Relaxed structures: Im-3m Mo(100) on Pm-3m Mg3NF3(100)

9 cells of Mo(100) on 5 of Mg3NF3(100), with [010] along [012]; the film is strained by −1.0% and −1.0% in the plane and +0.8% along its normal. The learned potential PET-MAD placed the film on the substrate, for up to three pairs of terminations. DFT then relaxed up to 6 Å on each side of the interface, with the rest of the substrate held and the rest of the film rigid, and the same atoms of each slab alone.

The interface (F75Mg75Mo72N25), relaxed in r2SCAN+rVV10:
247
Lattice="4.1812 8.3625 0 -8.3625 4.1812 0 0 0 46.08" pbc="T T F"
F -0.005 2.088 6.988
F -6.278 4.179 6.987
F -2.097 4.179 6.987
F 2.084 4.179 6.987
F -4.186 6.27 6.988
F -0.005 6.27 6.988
F -2.097 8.361 6.987
F 2.084 8.361 6.987
F -4.186 10.451 6.988
F -0.005 10.451 6.988
Mg -2.095 2.087 7.057
Mg -6.276 6.268 7.057
Mg -2.095 6.268 7.057
Mg 2.087 6.268 7.057
Mg -2.095 10.449 7.057
N -2.094 2.088 9.11
Mg -0.004 2.087 9.084
Mg -6.277 4.179 9.083
F -4.185 4.179 9.122
Mg -2.096 4.179 9.083
F -0.004 4.179 9.122
Mg 2.085 4.179 9.083
N -6.275 6.269 9.11
Mg -4.185 6.269 9.084
N -2.094 6.269 9.11
Mg -0.004 6.269 9.084
N 2.087 6.269 9.11
F -4.185 8.361 9.122
Mg -2.096 8.36 9.083
F -0.004 8.36 9.122
Mg 2.085 8.36 9.083
F 4.178 8.361 9.122
Mg -4.185 10.45 9.084
Mg -0.004 10.45 9.084
N -2.094 10.451 9.11
Mg -2.092 2.089 11.201
F -0.002 2.089 11.202
F -6.276 4.18 11.202
F -2.094 4.18 11.202
F 2.087 4.18 11.202
Mg -6.273 6.271 11.201
F -4.183 6.27 11.202
Mg -2.092 6.271 11.201
F -0.002 6.271 11.202
Mg 2.089 6.271 11.201
F -2.094 8.361 11.202
F 2.087 8.361 11.202
F -4.183 10.452 11.202
Mg -2.092 10.452 11.201
F -0.002 10.452 11.202
F 0 0 13.297
Mg -4.181 2.091 13.297
N -2.091 2.091 13.297
Mg 0 2.091 13.297
Mg -6.272 4.181 13.297
F -4.181 4.181 13.297
Mg -2.091 4.181 13.297
F 0 4.181 13.297
Mg 2.091 4.181 13.297
N -6.272 6.272 13.297
Mg -4.181 6.272 13.297
N -2.091 6.272 13.297
Mg 0 6.272 13.297
N 2.091 6.272 13.297
F -4.181 8.362 13.297
Mg -2.091 8.363 13.297
F 0 8.363 13.297
Mg 2.091 8.362 13.297
Mg -4.181 10.453 13.297
N -2.091 10.453 13.297
F -4.181 2.091 15.388
Mg -2.091 2.091 15.388
F 0 2.091 15.388
F -6.272 4.181 15.388
F -2.091 4.181 15.388
F 2.091 4.181 15.388
Mg -6.272 6.272 15.388
F -4.181 6.272 15.388
Mg -2.091 6.272 15.388
F 0 6.272 15.388
Mg 2.091 6.272 15.388
F -2.091 8.363 15.388
F 2.091 8.362 15.388
F -4.181 10.453 15.388
Mg -2.091 10.453 15.388
F 0 0 17.478
Mg -4.181 2.091 17.478
N -2.091 2.091 17.478
Mg 0 2.091 17.478
Mg -6.272 4.181 17.478
F -4.181 4.181 17.478
Mg -2.091 4.181 17.478
F 0 4.181 17.478
Mg 2.091 4.181 17.478
N -6.272 6.272 17.478
Mg -4.181 6.272 17.478
N -2.091 6.272 17.478
Mg 0 6.272 17.478
N 2.091 6.272 17.478
F -4.181 8.362 17.478
Mg -2.091 8.363 17.478
F 0 8.363 17.478
Mg 2.091 8.362 17.478
Mg -4.181 10.453 17.478
N -2.091 10.453 17.478
F -4.181 2.091 19.569
Mg -2.091 2.091 19.569
F 0 2.091 19.569
F -6.272 4.181 19.569
F -2.091 4.181 19.569
F 2.091 4.181 19.569
Mg -6.272 6.272 19.569
F -4.181 6.272 19.569
Mg -2.091 6.272 19.569
F 0 6.272 19.569
Mg 2.091 6.272 19.569
F -2.091 8.363 19.569
F 2.091 8.362 19.569
F -4.181 10.453 19.569
Mg -2.091 10.453 19.569
Mg -4.194 2.097 21.671
N -2.106 2.095 21.671
Mg -0.012 2.085 21.668
Mg -6.278 4.167 21.67
F -4.184 4.189 21.66
Mg -2.095 4.193 21.669
F 0 4.181 21.681
N -6.276 6.255 21.67
Mg -4.181 6.271 21.671
N -2.086 6.287 21.671
Mg 0.013 6.276 21.669
N 2.107 6.267 21.671
Mg -6.267 8.349 21.668
F -4.176 8.353 21.664
Mg -2.082 8.375 21.672
F 0.009 8.366 21.663
Mg 2.091 8.362 21.671
F 4.173 8.357 21.661
Mg -4.167 10.445 21.671
N -2.09 10.452 21.675
F -0.047 2.018 23.727
F -2.164 4.23 23.733
F 0.048 6.344 23.73
F -6.201 8.312 23.726
F -4.207 2.124 23.794
Mg -2.183 2.108 23.76
F -6.303 4.152 23.792
Mg -6.289 6.176 23.757
F -4.18 6.264 23.805
Mg 2.185 6.253 23.758
Mg -2.074 6.36 23.76
F -2.049 8.388 23.798
F 2.089 8.36 23.803
F -4.151 10.416 23.792
Mg -2.087 10.455 23.827
F 0 4.181 25.355
Mg -0.096 2.132 25.744
Mg 0.102 6.228 25.746
Mg -6.314 8.262 25.741
F -4.227 4.288 25.8
Mg -2.045 4.278 25.755
F -4.135 8.253 25.758
F 4.078 8.312 25.773
F 0.113 8.406 25.783
N -2.12 2.202 25.888
N -6.386 6.237 25.886
N 2.127 6.155 25.888
Mg -4.188 6.273 25.867
N -1.976 6.304 25.896
Mg 2.099 8.36 25.865
N -2.086 10.451 25.976
Mg -4.178 2.26 26.094
Mg -6.448 4.176 26.09
Mg -1.912 8.362 26.073
Mg -4.176 10.267 26.08
Mo -1.903 2.895 28.109
Mo 1.926 5.439 28.107
Mo -1.243 6.088 28.116
Mo -7.08 6.432 28.103
Mo -2.094 10.439 28.218
Mo -4.545 4.735 28.332
Mo -3.758 7.763 28.342
Mo 3.62 7.959 28.335
Mo 0.589 8.735 28.337
Mo -6.877 4.21 29.65
Mo 0.017 4.165 29.553
Mo -4.119 2.695 29.652
Mo -1.448 8.3 29.658
Mo -4.21 9.811 29.651
Mo -1.321 1.36 29.839
Mo -2.785 5.501 29.836
Mo -5.539 7.006 29.832
Mo 1.356 6.969 29.84
Mo 0.737 2.093 31.374
Mo -2.052 3.447 31.377
Mo -4.867 4.836 31.399
Mo 2.09 4.88 31.376
Mo -0.697 6.235 31.381
Mo 3.528 7.641 31.4
Mo -3.458 7.671 31.402
Mo 0.691 9.05 31.403
Mo -2.074 10.436 31.362
Mo -1.36 1.366 32.928
Mo -4.157 2.748 32.897
Mo -6.929 4.17 32.896
Mo 0.019 4.163 32.906
Mo -2.779 5.541 32.928
Mo -5.545 6.966 32.927
Mo 1.397 6.962 32.93
Mo -1.398 8.338 32.898
Mo -4.17 9.761 32.897
Mo 0.715 2.073 34.517
Mo -2.073 3.467 34.517
Mo -4.86 4.86 34.517
Mo 2.109 4.86 34.517
Mo -0.679 6.254 34.517
Mo -3.466 7.648 34.517
Mo 3.502 7.648 34.517
Mo 0.715 9.042 34.517
Mo -2.073 10.435 34.517
Mo -1.374 1.377 36.065
Mo -4.162 2.771 36.065
Mo -6.949 4.165 36.065
Mo 0.019 4.165 36.065
Mo -2.768 5.559 36.065
Mo -5.556 6.952 36.065
Mo 1.413 6.952 36.065
Mo -1.374 8.346 36.065
Mo -4.162 9.74 36.065
Mo 0.718 2.073 37.734
Mo -2.07 3.466 37.734
Mo -4.857 4.86 37.734
Mo 2.112 4.86 37.734
Mo -0.676 6.254 37.734
Mo -3.463 7.648 37.734
Mo 3.505 7.648 37.734
Mo 0.718 9.041 37.734
Mo -2.07 10.435 37.734
Mo -1.365 1.379 39.114
Mo -4.152 2.772 39.114
Mo -6.94 4.166 39.114
Mo 0.029 4.166 39.114
Mo -2.759 5.56 39.114
Mo -5.546 6.954 39.114
Mo 1.423 6.954 39.114
Mo -1.365 8.347 39.114
Mo -4.152 9.741 39.114

The strained slab of Im-3m Mo(100) alone (Mo72), relaxed in r2SCAN+rVV10:
72
Lattice="4.1812 8.3625 0 -8.3625 4.1812 0 0 0 24" pbc="T T F"
Mo -4.749 4.938 6.622
Mo -7.396 5.906 6.622
Mo -0.569 6.331 6.622
Mo -3.216 7.298 6.622
Mo 3.611 7.725 6.622
Mo 0.966 8.692 6.621
Mo -1.914 3.323 6.675
Mo 2.27 4.718 6.675
Mo -1.912 10.293 6.675
Mo -3.992 2.631 8.015
Mo 0.19 4.025 8.014
Mo -3.992 9.6 8.015
Mo -1.211 1.264 8.073
Mo -6.769 3.999 8.073
Mo -2.588 5.393 8.074
Mo -5.393 6.839 8.074
Mo 1.594 6.787 8.074
Mo -1.211 8.232 8.074
Mo 0.885 1.941 9.675
Mo -1.901 3.328 9.708
Mo -4.686 4.715 9.675
Mo 2.28 4.722 9.708
Mo -0.504 6.109 9.675
Mo -3.296 7.516 9.675
Mo 3.677 7.503 9.675
Mo 0.885 8.91 9.675
Mo -1.901 10.297 9.708
Mo -1.203 1.238 11.232
Mo -3.991 2.631 11.216
Mo -6.778 4.025 11.232
Mo 0.19 4.025 11.216
Mo -2.597 5.419 11.232
Mo -5.384 6.812 11.232
Mo 1.584 6.813 11.232
Mo -1.203 8.206 11.232
Mo -3.991 9.6 11.215
Mo 0.887 1.935 12.83
Mo -1.901 3.328 12.83
Mo -4.688 4.722 12.83
Mo 2.281 4.722 12.83
Mo -0.507 6.116 12.83
Mo -3.294 7.51 12.83
Mo 3.674 7.51 12.83
Mo 0.887 8.903 12.83
Mo -1.901 10.297 12.83
Mo -1.202 1.239 14.378
Mo -3.99 2.633 14.378
Mo -6.777 4.026 14.378
Mo 0.191 4.026 14.378
Mo -2.596 5.42 14.378
Mo -5.384 6.814 14.378
Mo 1.585 6.814 14.378
Mo -1.202 8.208 14.378
Mo -3.99 9.601 14.378
Mo 0.89 1.934 16.046
Mo -1.898 3.328 16.046
Mo -4.685 4.722 16.046
Mo 2.284 4.722 16.046
Mo -0.504 6.116 16.046
Mo -3.291 7.51 16.046
Mo 3.677 7.509 16.046
Mo 0.89 8.903 16.046
Mo -1.898 10.297 16.046
Mo -1.193 1.24 17.426
Mo -3.98 2.634 17.426
Mo -6.768 4.028 17.426
Mo 0.201 4.028 17.426
Mo -2.586 5.422 17.426
Mo -5.374 6.815 17.426
Mo 1.595 6.815 17.426
Mo -1.193 8.209 17.426
Mo -3.98 9.603 17.426

The interface (F75Mg75Mo72N25), relaxed in r2SCAN+rVV10:
247
Lattice="4.1812 8.3625 0 -8.3625 4.1812 0 0 0 46.08" pbc="T T F"
F -4.186 4.178 6.88
F -0.005 4.178 6.88
F -4.186 8.36 6.88
F -0.005 8.36 6.88
F 4.177 8.36 6.88
N -2.096 2.088 7.129
Mg -0.005 2.087 7.09
Mg -6.277 4.178 7.091
Mg -2.096 4.178 7.091
Mg 2.086 4.178 7.091
N -6.277 6.269 7.129
Mg -4.186 6.269 7.09
N -2.096 6.269 7.129
Mg -0.005 6.269 7.09
N 2.085 6.269 7.129
Mg -2.096 8.359 7.091
Mg 2.086 8.359 7.091
Mg -4.186 10.45 7.09
Mg -0.005 10.45 7.09
N -2.096 10.45 7.129
Mg -2.095 2.088 9.221
F -0.003 2.087 9.227
F -6.277 4.179 9.228
F -2.095 4.179 9.228
F 2.086 4.179 9.228
Mg -6.276 6.269 9.221
F -4.184 6.269 9.227
Mg -2.095 6.269 9.221
F -0.003 6.269 9.227
Mg 2.086 6.269 9.221
F -2.096 8.36 9.228
F 2.086 8.36 9.228
F -4.184 10.45 9.227
F -0.003 10.45 9.227
Mg -2.095 10.45 9.221
F 0 0 11.334
N -2.091 2.09 11.33
Mg -0.001 2.089 11.323
Mg -6.272 4.18 11.321
F -4.182 4.181 11.334
Mg -2.091 4.18 11.321
F 0 4.181 11.334
Mg 2.09 4.18 11.321
N -6.272 6.271 11.33
Mg -4.182 6.27 11.323
N -2.091 6.271 11.33
Mg -0.001 6.27 11.323
N 2.09 6.271 11.33
F -4.182 8.362 11.334
Mg -2.091 8.361 11.321
F 0 8.362 11.334
Mg 2.091 8.361 11.321
Mg -4.182 10.451 11.323
N -2.091 10.452 11.33
Mg -0.001 10.451 11.323
F -4.181 2.091 13.424
Mg -2.091 2.091 13.424
F 0 2.091 13.424
F -6.272 4.181 13.424
F -2.091 4.181 13.424
F 2.091 4.181 13.424
Mg -6.272 6.272 13.424
F -4.181 6.272 13.424
Mg -2.091 6.272 13.424
F 0 6.272 13.424
Mg 2.091 6.272 13.424
F -2.091 8.363 13.424
F 2.091 8.362 13.424
F -4.181 10.453 13.424
Mg -2.091 10.453 13.424
F 0 0 15.515
Mg -4.181 2.091 15.515
N -2.091 2.091 15.515
Mg 0 2.091 15.515
Mg -6.272 4.181 15.515
F -4.181 4.181 15.515
Mg -2.091 4.181 15.515
F 0 4.181 15.515
Mg 2.091 4.181 15.515
N -6.272 6.272 15.515
Mg -4.181 6.272 15.515
N -2.091 6.272 15.515
Mg 0 6.272 15.515
N 2.091 6.272 15.515
F -4.181 8.362 15.515
Mg -2.091 8.363 15.515
F 0 8.363 15.515
Mg 2.091 8.362 15.515
Mg -4.181 10.453 15.515
N -2.091 10.453 15.515
F -4.181 2.091 17.606
Mg -2.091 2.091 17.606
F 0 2.091 17.606
F -6.272 4.181 17.606
F -2.091 4.181 17.606
F 2.091 4.181 17.606
Mg -6.272 6.272 17.606
F -4.181 6.272 17.606
Mg -2.091 6.272 17.606
F 0 6.272 17.606
Mg 2.091 6.272 17.606
F -2.091 8.363 17.606
F 2.091 8.362 17.606
F -4.181 10.453 17.606
Mg -2.091 10.453 17.606
F 0 0 19.696
Mg -4.181 2.091 19.696
N -2.091 2.091 19.696
Mg 0 2.091 19.696
Mg -6.272 4.181 19.696
F -4.181 4.181 19.696
Mg -2.091 4.181 19.696
F 0 4.181 19.696
Mg 2.091 4.181 19.696
N -6.272 6.272 19.696
Mg -4.181 6.272 19.696
N -2.091 6.272 19.696
Mg 0 6.272 19.696
N 2.091 6.272 19.696
F -4.181 8.362 19.696
Mg -2.091 8.363 19.696
F 0 8.363 19.696
Mg 2.091 8.362 19.696
Mg -4.181 10.453 19.696
N -2.091 10.453 19.696
F -4.181 2.098 21.781
Mg -2.061 2.108 21.795
F 0.024 2.093 21.799
F -6.263 4.205 21.784
F -2.079 4.185 21.815
Mg -2.095 6.248 21.81
F -0.012 6.245 21.803
Mg 2.089 6.249 21.795
Mg -6.268 6.287 21.798
F -4.174 6.282 21.809
F 2.087 8.34 21.78
F -6.274 8.357 21.803
F -2.107 8.357 21.804
F -4.2 10.452 21.795
Mg -2.117 10.466 21.785
Mg -4.173 2.089 23.833
F -0.031 8.345 23.809
Mg 2.054 8.326 23.84
N -2.067 2.044 23.869
Mg 0.016 2.054 23.933
Mg -6.236 4.208 23.86
F -4.144 4.193 23.858
F -0.007 4.152 23.944
Mg -0.02 6.243 23.889
N 2.062 6.248 23.91
N -6.247 6.281 23.926
Mg -4.163 6.287 23.907
N -2.092 6.278 23.947
Mg -6.273 8.356 23.919
F -4.18 8.386 23.915
Mg -2.098 8.41 23.883
Mg -4.2 10.483 23.939
N -2.108 10.499 23.86
F -4.181 12.538 23.867
Mg -2.083 4.145 24.03
F 0.007 10.404 25.811
Mg -2.154 1.871 25.925
Mg -1.992 10.603 25.92
F 0.074 1.798 26.044
F -5.943 4.235 25.987
F -0.077 6.138 26.044
Mg 1.976 6.262 26.031
Mg -2.075 6.496 26.013
F 1.786 8.27 25.953
F -2.105 8.546 25.984
F -4.269 10.688 26.032
F -2.063 3.868 26.132
F 2.065 4.176 26.055
Mg -6.176 6.263 26.054
F -4.122 6.459 26.063
Mo -4.646 11.095 28.343
Mo 0.379 1.416 28.35
Mo -2.165 3.075 28.406
Mo -5.071 4.064 28.379
Mo 2.036 4.179 28.386
Mo -0.653 5.624 28.39
Mo -3.644 6.872 28.403
Mo 0.721 8.45 28.392
Mo -2.163 9.463 28.44
Mo -0.068 3.485 29.796
Mo -2.888 4.898 29.846
Mo -5.69 6.231 29.761
Mo 1.38 6.271 29.758
Mo -1.417 7.598 29.843
Mo -4.247 9.014 29.809
Mo 2.703 9.051 29.802
Mo -0.058 10.438 29.788
Mo -2.823 11.815 29.825
Mo 0.635 1.376 31.448
Mo 3.417 6.946 31.447
Mo -2.157 2.771 31.46
Mo -4.943 4.165 31.466
Mo 2.027 4.16 31.453
Mo -0.75 5.56 31.463
Mo -3.558 6.945 31.469
Mo 0.637 8.338 31.461
Mo -2.149 9.729 31.465
Mo -0.063 3.474 32.979
Mo -2.855 4.86 32.993
Mo -5.655 6.245 32.976
Mo 1.349 6.257 32.973
Mo -1.45 7.637 32.992
Mo -4.245 9.026 32.983
Mo 2.729 9.045 32.976
Mo -0.064 10.431 32.982
Mo -2.858 11.818 32.981
Mo 0.634 1.372 34.59
Mo -2.154 2.766 34.59
Mo -4.941 4.16 34.59
Mo 2.028 4.16 34.59
Mo -0.76 5.553 34.59
Mo -3.547 6.947 34.59
Mo 3.421 6.947 34.59
Mo 0.634 8.341 34.59
Mo -2.154 9.735 34.59
Mo -0.062 3.464 36.138
Mo -2.849 4.858 36.138
Mo -5.637 6.252 36.138
Mo 1.332 6.252 36.138
Mo -1.455 7.645 36.138
Mo -4.243 9.039 36.138
Mo 2.726 9.039 36.138
Mo -0.062 10.433 36.138
Mo -2.849 11.826 36.138
Mo 0.637 1.372 37.806
Mo -2.151 2.766 37.806
Mo -4.938 4.16 37.806
Mo 2.031 4.16 37.806
Mo -0.757 5.553 37.806
Mo -3.544 6.947 37.806
Mo 3.424 6.947 37.806
Mo 0.637 8.341 37.806
Mo -2.151 9.735 37.806
Mo -0.052 3.465 39.186
Mo -2.84 4.859 39.186
Mo -5.627 6.253 39.186
Mo 1.342 6.253 39.186
Mo -1.446 7.647 39.186
Mo -4.233 9.04 39.186
Mo 2.735 9.04 39.186
Mo -0.052 10.434 39.186
Mo -2.84 11.828 39.186
